Relaxed structures: amorphous SiO2/HfO2 with an oxide layer of 75% Ag and 25% La

Each slab has the added oxide between SiO2 below and HfO2 above. Learned potentials melted, quenched and relaxed it. DFT then relaxed only its middle, for up to 12 steps.

A slab (Ag6Hf24La2O102Si24), relaxed in r2SCAN:
158
Lattice="10.5 0 0 0 10.5 0 0 0 29" pbc="T T F"
O 3.771 7.743 5.445
O 9.585 5.311 5.549
O 9.933 0.17 5.723
O 9.465 2.635 5.672
O 1.26 6.575 5.722
O 5.697 9.625 5.726
O 1.648 9.165 5.823
O 7.476 1.032 6.086
Si 2.315 7.725 6.141
O 9.752 8.157 6.102
O 6.062 6.858 6.216
Si 5.131 8.196 6.232
Si 10.224 6.617 6.287
Si 9.016 1.282 6.439
O 4.958 1.707 6.422
Si 0.182 9.459 6.439
Si 6.038 0.501 6.548
Si 9.757 3.975 6.477
O 5.662 4.224 6.791
O 0.708 3.971 7.194
Si 4.71 3.021 7.36
O 3.136 3.356 7.388
Si 5.891 5.716 7.39
O 8.655 4.036 7.665
O 2.402 7.455 7.751
O 4.741 8.423 7.803
O 9.818 6.382 7.858
O 0.458 9.829 8.015
O 6.136 0.165 8.108
O 9.345 1.273 8.06
Si 1.774 3.389 8.259
O 4.539 5.926 8.282
O 7.151 5.95 8.379
Si 8.667 5.42 8.499
Si 3.788 7.325 8.558
O 1.317 1.88 8.69
Si 0.189 0.711 8.849
O 5.104 2.772 8.905
O 1.956 4.428 9.431
Si 6.467 0.03 9.718
Ag 0.611 7.377 9.784
O 9.028 5.361 10.042
O 3.609 7.751 10.08
O 7.891 9.773 10.126
O 10.311 0.499 10.367
O 6.682 1.511 10.367
O 5.083 9.899 10.352
Si 5.515 2.638 10.474
O 5.915 4.157 10.911
Si 2.099 4.552 11.042
Si 3.918 9.014 11.085
Si 9.157 10.059 11.176
O 3.494 5.346 11.277
O 0.766 5.463 11.384
O 2.399 9.57 11.372
Si 9.627 5.003 11.508
O 10.246 8.795 11.466
O 4.525 2.153 11.684
O 1.992 3.202 11.83
O 9.544 3.421 11.79
Si 4.97 5.061 11.916
O 5.806 6.393 12.172
Si 1.185 8.958 12.382
O 8.92 0.444 12.457
O 4.521 8.576 12.514
O 9.137 5.834 12.749
La 0.479 1.809 12.778
O 7.23 8.576 12.775
Ag 7.744 2.918 12.891
O 1.583 7.556 13.016
Si 5.873 7.774 13.015
Si 4.643 2.601 13.315
O 4.696 4.248 13.279
O 0.947 10.081 13.515
Ag 6.814 0.103 13.596
O 6.047 2.112 13.912
La 0.665 5.586 14.123
Ag 8.6 7.655 14.211
O 3.394 2.182 14.253
O 5.665 7.512 14.616
O 0.794 3.191 14.688
Ag 3.066 7.946 14.787
Ag 0.588 9.154 15.43
O 2.378 5.863 15.65
O 9.566 6.27 15.605
Hf 2.261 2.645 15.85
O 4.157 9.514 16.135
O 6.777 10.203 16.061
Hf 5.927 8.425 16.345
O 2.11 0.711 16.352
Si 3.386 0.066 17.096
O 3.383 3.812 17.093
O 0.567 8.068 17.283
O 7.705 7.707 17.35
O 4.417 1.311 17.52
O 7.86 2.383 17.498
O 0.675 2.707 17.46
Hf 2.853 5.802 17.524
Hf 9.615 6.528 17.514
O 4.447 7.173 17.494
Hf 6.49 0.86 17.644
Hf 9.713 1.413 18.02
O 0.859 5.472 18.047
O 5.81 9.527 18.398
O 2.944 9.711 18.44
O 8.172 0.003 18.516
O 8.765 5.066 18.572
O 5.781 4.436 18.728
O 0.323 0.063 18.808
Hf 4.25 3.151 18.973
Hf 7.527 3.681 19.089
Hf 7.699 8.637 19.126
Hf 0.992 8.795 19.055
Hf 1.088 3.723 19.176
Hf 4.355 8.289 19.158
O 2.891 4.7 19.326
O 6.051 1.992 19.543
O 9.579 7.757 19.459
O 2.479 2.229 19.61
O 9.605 2.499 19.613
O 2.543 7.42 19.56
O 6.128 7.437 19.713
O 0.807 3.403 21.244
O 4.313 3.402 21.238
O 7.811 3.403 21.241
O 0.812 8.653 21.254
O 4.314 8.654 21.254
O 7.815 8.657 21.255
O 0.811 0.876 21.441
O 4.312 0.874 21.44
O 7.812 0.875 21.448
O 0.813 6.128 21.442
O 4.313 6.128 21.437
O 7.812 6.13 21.442
Hf 2.562 1.992 21.724
Hf 6.061 1.99 21.726
Hf 9.561 1.993 21.73
Hf 2.563 7.245 21.735
Hf 6.062 7.245 21.734
Hf 9.563 7.246 21.736
Hf 0.811 4.656 22.828
Hf 4.312 4.655 22.822
Hf 7.81 4.654 22.826
Hf 0.812 9.91 22.837
Hf 4.311 9.909 22.837
Hf 7.812 9.907 22.841
O 2.563 3.363 23.193
O 6.06 3.361 23.195
O 9.558 3.363 23.201
O 2.562 8.615 23.208
O 6.063 8.613 23.21
O 9.565 8.615 23.211
O 2.562 0.559 23.258
O 6.058 0.556 23.262
O 9.563 0.558 23.262
O 2.563 5.803 23.256
O 6.059 5.802 23.255
O 9.561 5.803 23.256

A slab (Ag6Hf24La2O102Si24), relaxed in r2SCAN:
158
Lattice="10.5 0 0 0 10.5 0 0 0 29" pbc="T T F"
O 0.125 0.099 5.367
O 0.422 7.996 5.425
O 2.744 9.601 5.574
O 8.546 9.056 5.671
O 8.246 1.367 5.792
Si 1.164 9.407 5.833
O 8.871 6.288 5.934
O 7.656 3.997 5.976
Si 9.131 0.048 6.074
Si 9.46 7.758 6.155
O 4.395 0.877 6.524
O 6.388 6.367 6.511
O 4.925 8.612 6.589
Si 7.702 5.45 6.71
Si 7.792 2.586 6.781
Si 3.871 9.848 6.759
O 3.899 6.18 7.231
O 3.931 3.467 7.335
Si 5.206 7.167 7.272
O 6.352 2.299 7.435
O 1.158 9.436 7.444
Si 4.771 2.083 7.567
O 9.299 10.493 7.703
O 9.624 7.905 7.79
O 8.867 2.793 7.992
Si 3.706 4.853 8.167
O 7.91 5.144 8.316
Si 10.282 9.322 8.251
O 3.472 9.816 8.347
O 5.641 7.363 8.837
O 2.251 5.004 8.866
O 4.45 1.598 9.08
Si 8.786 3.986 9.103
O 10.262 4.575 9.317
O 4.8 4.9 9.37
Si 4.02 0.118 9.641
Si 1.061 5.332 9.874
O 0.036 9.354 9.851
O 0.941 6.926 10.022
Si 5.251 6.341 10.053
O 5.264 9.862 10.382
O 8.14 3.666 10.544
O 8.934 7.487 10.488
O 2.807 0.296 10.681
O 6.662 5.935 10.718
Si 10.452 7.989 10.763
O 4.18 6.885 11.1
Ag 5.192 3.27 11.44
O 1.311 4.771 11.376
Si 7.768 6.885 11.398
O 1.278 2.172 11.752
Si 6.002 9.489 11.778
O 6.915 8.157 11.895
Si 2.563 1.168 12.054
Si 8.299 4.181 12.112
Ag 2.712 8.436 12.128
O 6.984 0.187 12.225
O 8.533 5.8 12.341
O 0.335 8.176 12.324
Si 0.798 3.591 12.362
O 3.831 1.976 12.553
O 9.702 3.515 12.591
Ag 4.111 5.652 12.84
O 6.982 3.784 12.917
O 4.855 9.266 12.937
Ag 10.484 0.355 13.078
O 2.142 0.159 13.24
Si 7.169 0.469 13.843
O 1.438 4.008 13.776
Ag 1.244 6.721 13.797
O 8.723 0.494 14.223
O 6.036 1.543 14.187
O 4.023 4.164 14.427
Si 5.243 8.867 14.51
O 5.531 7.296 14.65
O 6.723 9.596 14.703
Hf 6.188 3.599 14.88
La 3.782 1.143 15.034
Si 2.504 4.186 15.002
O 8.149 7.056 15.277
La 9.527 9.002 15.385
O 4.123 9.468 15.439
O 7.838 2.905 15.652
O 2.087 5.611 15.694
Si 6.626 6.842 15.829
O 2.226 2.876 15.942
Ag 8.961 5.05 15.991
O 6.307 5.287 15.981
O 1.055 9.506 16.211
O 5.373 2.654 16.435
O 6.284 7.8 17.14
Hf 7.128 2.253 17.428
O 8.898 8.323 17.537
O 5.908 0.418 17.615
O 8.465 0.575 17.613
O 3.034 0.741 17.703
O 3.471 7.677 17.661
O 3.567 4.272 17.784
Hf 2.342 5.942 17.768
Hf 2.067 9.251 17.849
O 8.298 3.934 17.879
Hf 2.194 2.688 18.003
Hf 7.181 9.405 18.047
O 0.971 7.345 18.185
O 0.982 4.499 18.284
O 0.425 2.114 18.693
O 5.845 2.521 19.133
O 0.537 9.664 19.125
Hf 4.594 0.636 19.165
Hf 9.676 4.054 19.188
Hf 9.829 7.811 19.198
Hf 9.685 0.678 19.261
Hf 4.844 4.238 19.33
O 5.848 5.916 19.261
Hf 4.743 7.561 19.254
O 5.823 9.275 19.503
O 9.078 5.968 19.65
O 3.317 2.431 19.703
O 3.266 5.984 19.709
O 3.318 9.462 19.663
O 8.595 2.348 19.812
O 8.478 9.426 19.755
O 4.493 0.676 21.362
O 9.745 0.677 21.374
O 4.493 4.183 21.367
O 9.744 4.179 21.375
O 4.492 7.675 21.364
O 9.745 7.674 21.374
O 1.966 0.676 21.56
O 7.217 0.677 21.564
O 1.963 4.179 21.555
O 7.218 4.178 21.564
O 1.963 7.673 21.561
O 7.217 7.677 21.567
Hf 3.082 2.429 21.842
Hf 3.083 5.927 21.847
Hf 3.081 9.425 21.844
Hf 8.335 2.427 21.855
Hf 8.335 5.929 21.858
Hf 8.333 9.427 21.856
Hf 5.743 0.676 22.949
Hf 0.5 0.675 22.955
Hf 0.501 4.176 22.956
Hf 5.747 4.177 22.952
Hf 0.498 7.674 22.959
Hf 5.742 7.676 22.953
O 4.45 2.428 23.316
O 9.705 2.427 23.329
O 4.449 5.936 23.326
O 9.702 5.933 23.335
O 4.45 9.428 23.317
O 9.706 9.428 23.328
O 1.648 2.429 23.372
O 6.891 2.427 23.376
O 1.647 5.922 23.378
O 6.891 5.925 23.38
O 1.648 9.424 23.377
O 6.892 9.427 23.38

A slab (Ag6Hf24La2O102Si24), relaxed in r2SCAN:
158
Lattice="10.5 0 0 0 10.5 0 0 0 29" pbc="T T F"
O 7.008 1.477 5.393
O 7.602 4.289 5.426
O 7.91 9.407 5.478
O 3.692 1.853 5.593
O 3.615 4.779 5.693
O 8.846 6.849 5.651
O 2.352 7.379 5.769
O 5.194 10.15 5.797
O 0.074 8.82 6.001
Si 6.789 10.482 6.037
O 2.514 9.981 6.095
Si 7.038 2.917 6.162
Si 9.007 8.393 6.204
Si 3.836 0.393 6.347
Si 3.943 3.288 6.347
Si 7.943 5.652 6.298
Si 2.973 6.073 6.516
Si 1.629 8.667 6.489
O 6.534 6.389 6.61
O 5.534 3.272 6.703
O 8.116 2.613 7.329
O 1.665 5.462 7.267
O 4.109 6.675 7.522
O 2.869 3.189 7.577
O 8.678 5.124 7.662
O 6.96 10.434 7.658
O 8.649 8.45 7.802
O 0.127 3.354 7.881
Si 5.672 6.67 7.942
O 3.984 0.674 7.952
Si 1.584 4.051 8.045
O 1.655 8.47 8.115
Si 9.042 3.619 8.176
O 6.181 8.06 8.637
Si 7.398 9.168 8.578
O 5.913 5.393 8.91
Si 3.773 0.409 9.52
O 8.306 3.788 9.632
O 1.665 4.453 9.616
Si 2.001 8.28 9.69
Si 6.791 4.436 9.936
O 2.82 9.669 9.93
O 2.788 6.857 10.035
O 7.87 9.773 9.992
O 3.356 1.884 10.103
O 5.852 3.129 10.126
O 5.167 0.077 10.279
O 0.673 8.297 10.641
Si 2.53 5.332 10.681
Si 4.442 2.838 10.88
O 3.805 4.331 11.045
O 7.059 5.348 11.258
Si 8.056 10.328 11.506
O 8.392 1.399 11.777
Ag 9.744 5.935 11.783
Si 5.198 0.256 11.906
O 1.778 5.564 12.069
O 9.289 9.509 12.106
O 4.878 1.867 12.159
Si 0.246 8.777 12.171
O 6.649 10.153 12.322
O 1.406 9.809 12.639
O 4.082 9.844 12.599
Ag 0.738 3.99 12.885
Si 6.962 5.045 12.874
O 7.221 3.423 13.036
Si 8.326 2.23 13.179
O 10.492 7.6 13.211
O 5.501 5.381 13.435
Ag 3.565 6.432 13.434
Si 2.756 9.731 13.542
O 9.707 2.898 13.632
O 8.172 5.768 13.658
O 2.785 8.339 14.337
O 2.787 0.506 14.516
O 7.826 1.421 14.527
Ag 5.077 3.861 14.785
La 9.067 7.571 15.118
La 8.864 4.126 15.632
O 8.968 9.782 15.641
Si 8.525 0.791 15.901
O 5.03 2.231 16.001
O 10.44 5.784 15.967
Ag 3.922 7.841 15.953
Hf 3.257 1.31 16.2
O 9.662 1.914 16.268
O 7.371 6.243 16.407
O 1.967 2.705 16.549
O 7.441 0.839 17.183
Ag 6.049 9.236 17.324
O 2.018 0.189 17.553
O 7.353 3.792 17.595
O 4.844 7.228 17.721
O 4.553 0.583 17.752
Hf 6.141 5.611 17.774
O 9.815 7.684 17.795
Hf 0.582 2.104 17.876
Hf 5.927 2.199 17.923
O 4.83 3.992 17.916
O 10.044 3.963 17.87
Hf 0.511 5.888 17.878
O 1.93 7.471 17.974
O 10.049 0.321 18.131
Hf 0.78 9.18 18.332
O 2.063 4.974 18.667
O 7.497 9.185 19.157
O 2.203 2.178 19.276
Hf 8.598 3.872 19.325
O 7.396 5.828 19.308
Hf 3.56 7.566 19.331
Hf 3.345 0.428 19.375
Hf 8.494 0.426 19.364
Hf 3.457 3.886 19.389
Hf 8.572 7.533 19.415
O 7.389 2.129 19.485
O 9.94 5.778 19.74
O 2.158 9.264 19.74
O 4.74 2.132 19.786
O 9.91 2.265 19.789
O 4.65 9.19 19.813
O 4.507 5.757 19.854
O 9.955 9.111 19.923
O 8.766 0.448 21.478
O 3.516 0.465 21.478
O 8.766 3.949 21.472
O 3.517 3.959 21.472
O 3.516 7.467 21.475
O 8.766 7.452 21.476
O 0.795 0.458 21.674
O 6.045 0.456 21.671
O 0.795 3.956 21.674
O 6.045 3.956 21.668
O 0.793 7.461 21.675
O 6.045 7.459 21.67
Hf 4.93 2.207 21.957
Hf 10.181 2.205 21.959
Hf 4.933 5.708 21.953
Hf 10.183 5.705 21.959
Hf 4.929 9.208 21.96
Hf 10.179 9.208 21.962
Hf 2.266 0.461 23.065
Hf 7.515 0.451 23.062
Hf 2.271 3.958 23.06
Hf 7.518 3.951 23.058
Hf 2.268 7.462 23.062
Hf 7.516 7.452 23.061
O 3.564 2.214 23.433
O 8.81 2.2 23.43
O 3.567 5.711 23.426
O 8.815 5.695 23.431
O 3.561 9.212 23.435
O 8.81 9.197 23.436
O 1.12 2.21 23.49
O 6.369 2.204 23.485
O 1.126 5.71 23.485
O 6.373 5.705 23.482
O 1.119 9.213 23.491
O 6.368 9.204 23.488

A slab (Ag6Hf24La2O102Si24), relaxed in r2SCAN:
158
Lattice="10.5 0 0 0 10.5 0 0 0 29" pbc="T T F"
O 0.666 5.363 5.414
O 9.705 2.914 5.496
O 2.442 7.147 5.783
O 10.183 0.298 5.923
O 4.953 0.424 5.854
O 7.594 1.298 5.934
O 0.193 8.203 6.02
O 2.316 9.972 6.02
Si 10.303 4.247 6.229
Si 0.956 6.766 6.237
Si 9.18 1.547 6.272
O 4.221 5.457 6.262
O 5.508 2.968 6.389
Si 6.073 1.426 6.536
O 6.653 5.391 6.527
O 4.506 8.368 6.482
Si 0.749 9.684 6.486
Si 3.874 9.891 6.557
O 9.153 5.271 6.688
Si 3.725 6.947 6.719
Si 5.353 4.503 6.906
Si 7.882 5.614 7.532
O 0.578 3.699 7.55
O 0.909 6.389 7.836
O 9.308 1.839 7.871
O 6.154 0.969 8.102
O 0.769 9.697 8.119
O 3.804 10.355 8.121
O 7.91 7.113 8.183
O 3.369 6.848 8.316
O 5.13 4.514 8.527
Si 10.492 2.656 8.646
O 7.689 4.542 8.754
O 1.204 1.643 9.024
Si 2.011 6.292 9.022
Si 4.909 0.551 9.071
Si 0.716 0.123 9.427
Si 6.308 4.837 9.604
O 4.383 1.992 9.656
O 2.205 4.829 9.713
O 9.657 0.127 9.774
Si 7.623 7.412 9.766
O 7.508 9.009 9.919
O 9.915 3.272 10.005
O 6.353 6.4 10.09
O 1.506 7.241 10.229
O 5.1 10.173 10.433
O 1.598 10.104 10.668
Si 8.431 10.149 10.695
O 6 3.858 10.846
O 8.748 6.964 10.871
Si 4.79 2.778 10.994
O 7.607 0.878 11.213
Si 2.305 4.491 11.297
Si 10.058 3.159 11.607
O 3.493 3.487 11.616
Si 1.695 7.157 11.835
O 0.94 3.954 11.949
O 9.207 9.346 11.9
Si 5.015 0.099 12.024
O 5.315 1.745 12.121
O 10.358 1.662 12.203
O 2.558 5.832 12.173
Si 9.229 7.774 12.219
Si 2.134 9.888 12.173
O 3.446 0.239 12.435
O 8.799 3.682 12.387
O 2.596 8.355 12.369
O 0.236 7.2 12.54
O 5.899 9.84 13.104
La 7.447 1.904 13.285
Ag 7.926 5.46 13.332
O 1.022 10.151 13.319
O 8.334 7.587 13.547
Si 0.179 0.993 13.651
Ag 1.777 3.972 14.34
O 9.304 0.795 14.471
O 6.855 3.867 14.482
O 1.141 1.861 14.616
Ag 10.029 6.819 15.137
La 6.646 8.723 15.116
O 6.979 0.761 15.457
O 3.784 1.51 15.48
O 1.458 5.762 15.637
O 4.846 6.002 15.66
Hf 6.424 4.867 16.043
O 7.714 6.554 15.968
Hf 2.026 0.882 16.221
Ag 0.003 4.339 16.451
Hf 8.802 0.771 16.565
Hf 5.321 1.196 16.612
O 2.684 9.586 16.578
O 0.149 10.316 16.593
Hf 3.151 5.941 16.665
O 5.921 3.118 17.011
O 8.205 9.297 16.97
O 5.407 9.667 17.014
O 9.371 2.676 17.098
O 3.317 4.255 17.543
O 10.184 7.295 17.807
O 1.577 1.935 17.858
Hf 8.174 6.792 17.885
O 7.387 4.942 17.963
O 3.332 7.278 18.066
O 3.975 1.08 18.247
O 7.039 1.102 18.195
O 6.474 7.584 18.221
Hf 3.473 9.259 18.342
Hf 10.377 9.266 18.378
O 9.597 0.637 18.737
Hf 6.836 9.538 18.693
Hf 6.911 3.079 18.847
Hf 3.255 2.836 18.928
Hf 10.351 2.43 18.973
Ag 0.652 5.844 19.138
O 1.648 9.307 19.321
O 5.111 3.624 19.544
O 8.617 8.78 19.452
O 8.743 3.517 19.576
O 1.481 3.718 19.572
Ag 4.98 6.403 19.643
O 5.08 9.319 19.593
O 3.38 2.361 21.172
O 6.879 2.365 21.171
O 10.377 2.363 21.177
O 3.38 7.612 21.169
O 6.879 7.614 21.162
O 10.386 7.614 21.158
O 3.383 4.888 21.362
O 6.883 4.892 21.36
O 10.385 4.888 21.361
O 3.384 10.139 21.368
O 6.881 10.142 21.362
O 10.383 10.143 21.355
Hf 1.632 9.025 21.647
Hf 8.633 9.029 21.641
Hf 1.633 3.773 21.655
Hf 5.133 3.774 21.651
Hf 8.632 3.776 21.656
Hf 5.133 9.026 21.653
Hf 6.884 6.364 22.747
Hf 10.386 6.365 22.745
Hf 3.383 1.111 22.757
Hf 6.883 1.113 22.755
Hf 10.382 1.108 22.756
Hf 3.384 6.359 22.752
O 1.632 2.405 23.131
O 5.13 2.405 23.126
O 8.626 2.409 23.133
O 1.627 7.657 23.122
O 5.136 7.654 23.125
O 8.634 7.66 23.112
O 1.635 5.215 23.177
O 5.134 5.213 23.175
O 8.634 5.219 23.175
O 1.629 10.463 23.176
O 5.135 10.463 23.183
O 8.635 10.465 23.173

A slab (Ag6Hf24La2O102Si24), relaxed in r2SCAN:
158
Lattice="10.5 0 0 0 10.5 0 0 0 29" pbc="T T F"
O 9.567 7.525 5.21
O 6.724 8.22 5.189
O 1.742 6.793 5.666
O 4.538 7.1 5.71
Si 8.147 7.855 5.978
Si 5.357 8.448 6.127
Si 0.199 6.823 6.188
O 7.968 3.675 6.359
O 10.166 5.298 6.438
Si 3.17 6.574 6.438
O 4.016 9.436 6.469
O 5.403 3.307 6.639
O 6.979 1.038 6.651
O 3.407 5.007 6.69
O 7.877 6.436 6.823
O 8.493 9.266 6.76
Si 6.842 2.643 6.987
Si 8.683 5.002 7.044
O 6.141 8.973 7.484
Si 7.304 10.127 7.472
Si 4.506 4.257 7.605
O 0.11 7.643 7.59
O 3.148 7.397 7.843
Si 3.329 9.028 7.917
O 1.824 9.548 8.167
O 5.345 5.358 8.519
O 6.963 2.756 8.597
O 3.683 3.305 8.616
O 8.854 4.557 8.617
Si 0.592 8.653 8.754
O 7.638 0.006 8.998
O 9.391 1.949 9.244
O 4.172 9.455 9.233
O 10.077 9.801 9.237
Si 8.399 3.217 9.363
Si 9.045 0.421 9.695
Si 2.842 3.478 10.01
Si 4.862 5.732 10.063
O 1.127 7.863 10.101
O 1.219 3.555 10.212
O 4.362 7.221 10.354
O 3.576 4.848 10.52
Si 4.436 8.79 10.661
O 10.459 5.709 10.77
O 3.325 2.221 10.911
O 8.863 3.648 10.869
O 6.109 5.521 11.091
Si 10.441 4.134 11.152
O 8.961 0.44 11.286
O 5.908 9.132 11.271
Si 0.791 6.939 11.42
O 3.355 9.262 11.792
O 2.035 6.297 12.327
Si 3.788 2.451 12.433
O 10.246 7.706 12.387
O 5.362 2.812 12.452
O 0.118 3.951 12.722
Si 6.031 5.851 12.686
Si 8.587 0.655 12.828
Si 6.355 8.931 12.824
O 7.786 2.063 12.994
O 2.962 3.71 13.04
O 6.671 7.322 13.057
O 3.523 1.049 13.213
O 4.506 5.843 13.192
O 7.633 9.84 13.183
Si 2.943 5.343 13.321
Ag 9.197 5.858 13.335
Si 3.569 9.892 13.286
O 6.953 4.675 13.401
Si 6.601 3.037 13.469
O 5.092 9.448 13.726
O 9.851 0.661 13.816
Ag 10.223 8.552 14.226
O 2.502 9.528 14.413
Ag 0.285 3.921 14.78
O 2.52 5.422 14.881
O 6.171 2.654 14.961
La 1.253 0.856 15.399
Ag 8.443 0.507 15.637
Ag 1.736 7.327 15.649
O 3.316 1.905 15.876
Ag 9.278 6.745 16.004
Hf 5.185 1.332 16.117
O 10.364 9.455 16.067
O 6.434 10.245 16.223
O 0.662 3.021 16.668
La 3.111 4.08 17.063
O 5.346 2.694 17.569
O 8.419 5.425 17.736
O 8.385 8.153 17.728
O 1.484 0.191 17.828
O 8.347 2.902 17.824
O 1.212 5.367 17.781
O 5.123 5.353 17.776
O 1.545 8.107 17.813
O 4.851 8.211 17.841
O 4.624 0.262 17.882
O 8.508 0.138 17.975
Hf 10.078 4.098 18.051
Hf 6.669 9.348 18.061
Hf 10.18 9.306 18.106
Hf 6.717 4.113 18.237
Hf 3.17 9.267 18.334
O 3.059 2.569 19.067
Hf 4.892 6.68 19.328
Hf 1.455 1.415 19.441
Hf 8.419 1.521 19.376
Hf 4.861 1.583 19.399
O 10.316 2.608 19.397
Hf 1.469 6.616 19.367
Hf 8.416 6.775 19.365
O 10.184 7.822 19.517
O 6.665 7.832 19.554
O 6.598 0.122 19.716
O 6.628 2.674 19.709
O 3.175 7.884 19.741
O 10.224 0.078 19.835
O 6.732 5.336 19.842
O 10.114 5.293 19.818
O 3.17 5.396 19.78
O 3.147 0.104 19.91
O 1.412 1.234 21.498
O 4.924 1.235 21.495
O 8.417 1.24 21.495
O 1.421 6.483 21.49
O 4.916 6.485 21.493
O 8.416 6.488 21.49
O 1.418 3.954 21.686
O 4.917 3.956 21.683
O 8.417 3.961 21.69
O 1.415 9.206 21.688
O 4.917 9.207 21.692
O 8.416 9.211 21.686
Hf 3.167 5.072 21.973
Hf 6.666 5.074 21.973
Hf 10.168 5.072 21.973
Hf 3.166 10.32 21.978
Hf 6.667 10.326 21.98
Hf 10.166 10.326 21.979
Hf 1.416 2.487 23.081
Hf 4.918 2.488 23.077
Hf 8.417 2.488 23.082
Hf 1.415 7.733 23.076
Hf 4.916 7.735 23.079
Hf 8.415 7.738 23.075
O 3.169 1.191 23.448
O 3.167 6.439 23.448
O 6.666 6.442 23.447
O 10.169 6.442 23.444
O 6.671 1.193 23.455
O 10.164 1.192 23.456
O 3.168 3.633 23.503
O 6.664 3.636 23.502
O 10.168 3.635 23.505
O 3.163 8.882 23.506
O 6.667 8.884 23.505
O 10.165 8.883 23.503

A slab (Ag6Hf24La2O102Si24), relaxed in r2SCAN:
158
Lattice="10.5 0 0 0 10.5 0 0 0 29" pbc="T T F"
O 8.241 4.316 5.351
O 5.349 4.508 5.483
O 0.232 5.026 5.47
O 10.277 2.437 5.872
O 2.716 5.594 5.884
O 0.695 7.567 5.941
Si 9.689 3.949 6.056
O 0.072 10.287 6.119
Si 6.854 4.629 6.166
O 8.18 1.117 6.313
Si 1.188 6.043 6.288
O 2.595 9.152 6.3
Si 3.985 4.705 6.409
O 5.634 1.477 6.532
O 3.477 3.138 6.648
Si 0.996 9.025 6.607
Si 9.772 1.103 6.671
O 6.851 6.189 6.675
O 5.046 8.304 7.112
Si 7.044 1.832 7.228
Si 4.295 1.884 7.345
O 6.988 3.467 7.317
Si 3.743 9.258 7.449
Si 5.669 6.847 7.615
O 3.729 0.395 7.662
O 9.613 4.097 7.684
O 4.532 5.652 7.66
O 0.929 5.877 7.899
O 0.747 9.041 8.218
O 9.845 1.242 8.322
O 7.288 1.22 8.724
O 4.702 2.615 8.729
Si 10.188 5.199 8.722
O 3.22 8.6 8.842
O 8.946 6.193 9.007
O 6.398 7.083 9.04
Si 8.751 1.084 9.52
Si 1.726 8.866 9.51
O 2.679 4.031 9.927
Si 7.63 6.295 9.926
Si 3.953 3.041 10.123
O 0.166 4.674 10.119
Ag 6.594 9.375 10.161
O 8.649 10.15 10.185
O 1.857 10.25 10.317
O 7.192 4.832 10.427
O 9.374 2.232 10.49
O 1.334 7.707 10.577
O 3.401 1.743 10.879
Si 1.479 4.338 10.975
Ag 4.598 7.607 10.962
O 4.925 3.866 11.1
O 7.959 7.271 11.172
Si 2.905 0.313 11.437
O 7.051 2.27 11.429
Si 6.502 3.751 11.464
Ag 9.793 9.248 11.731
O 4.212 9.918 11.713
O 1.042 3.021 11.799
Ag 5.806 0.748 11.927
Si 9.95 2.651 11.911
O 1.71 5.549 11.988
Si 1.7 7.165 12.131
O 9.255 3.949 12.578
O 3.095 7.629 12.666
O 2.027 0.422 12.788
O 5.912 7.114 12.754
Si 7.489 7.362 12.778
O 9.967 1.419 12.971
O 6.693 4.274 13.011
O 0.476 7.722 13.125
O 7.929 8.802 13.342
Si 8.181 4.588 13.607
O 8.306 6.197 13.612
Si 0.808 0.846 13.741
Ag 4.486 8.767 14.02
Ag 5.085 5.817 14.304
O 0.106 10.011 14.367
Si 0.471 8.445 14.621
O 1.288 1.801 14.904
O 8.43 3.897 15.058
O 1.281 5.286 15.094
O 1.904 8.246 15.326
La 7.877 9.943 15.303
O 9.82 8.086 15.707
O 5.93 8.886 15.798
La 0.467 3.46 16.04
O 5.666 4.445 16.011
Hf 2.141 6.49 16.253
O 6.523 1.52 16.575
O 4.114 6.693 16.572
Hf 7.252 3.379 16.674
Hf 5.023 8.347 17.434
O 9.102 3.082 17.527
O 8.672 9.818 17.51
O 2.654 4.89 17.658
Hf 4.849 5.011 17.724
O 8.708 6.501 17.678
O 3.749 9.961 17.654
Hf 9.835 8.164 17.807
O 1.04 6.893 17.909
O 4.347 2.886 17.979
Hf 5.232 1.035 18.135
O 1.145 2.343 18.28
O 6.73 4.38 18.372
O 5.805 6.741 18.514
O 6.138 9.538 18.558
O 0.747 9.402 18.683
Hf 2.739 3.031 19.224
Hf 7.662 6.096 19.216
Hf 9.96 2.979 19.296
Hf 2.498 9.781 19.269
Hf 7.864 10.219 19.339
O 6.614 1.312 19.404
Hf 2.102 6.029 19.423
O 3.279 7.982 19.615
O 3.524 1.127 19.732
O 8.737 8.175 19.701
O 9.284 1.163 19.839
O 1.078 4.403 19.763
O 3.785 4.815 19.806
O 8.973 4.667 19.866
O 2.46 9.896 21.449
O 2.462 2.903 21.45
O 7.712 2.896 21.451
O 2.461 6.398 21.45
O 7.711 6.4 21.45
O 7.71 9.899 21.451
O 4.99 2.898 21.648
O 10.242 2.897 21.647
O 4.99 6.399 21.646
O 10.24 6.394 21.647
O 4.991 9.899 21.647
O 10.238 9.896 21.647
Hf 3.878 1.147 21.931
Hf 9.127 1.148 21.933
Hf 3.876 4.649 21.934
Hf 9.127 4.645 21.934
Hf 3.876 8.149 21.933
Hf 9.126 8.145 21.933
Hf 1.214 2.897 23.037
Hf 6.464 2.897 23.037
Hf 1.214 6.395 23.037
Hf 6.462 6.398 23.036
Hf 1.213 9.896 23.034
Hf 6.465 9.898 23.038
O 2.51 1.149 23.402
O 7.761 1.151 23.409
O 7.758 4.649 23.405
O 2.51 4.651 23.409
O 2.511 8.147 23.407
O 7.762 8.148 23.409
O 0.069 1.147 23.46
O 5.318 1.147 23.462
O 0.067 4.646 23.463
O 5.317 4.649 23.461
O 0.07 8.146 23.457
O 5.319 8.15 23.46
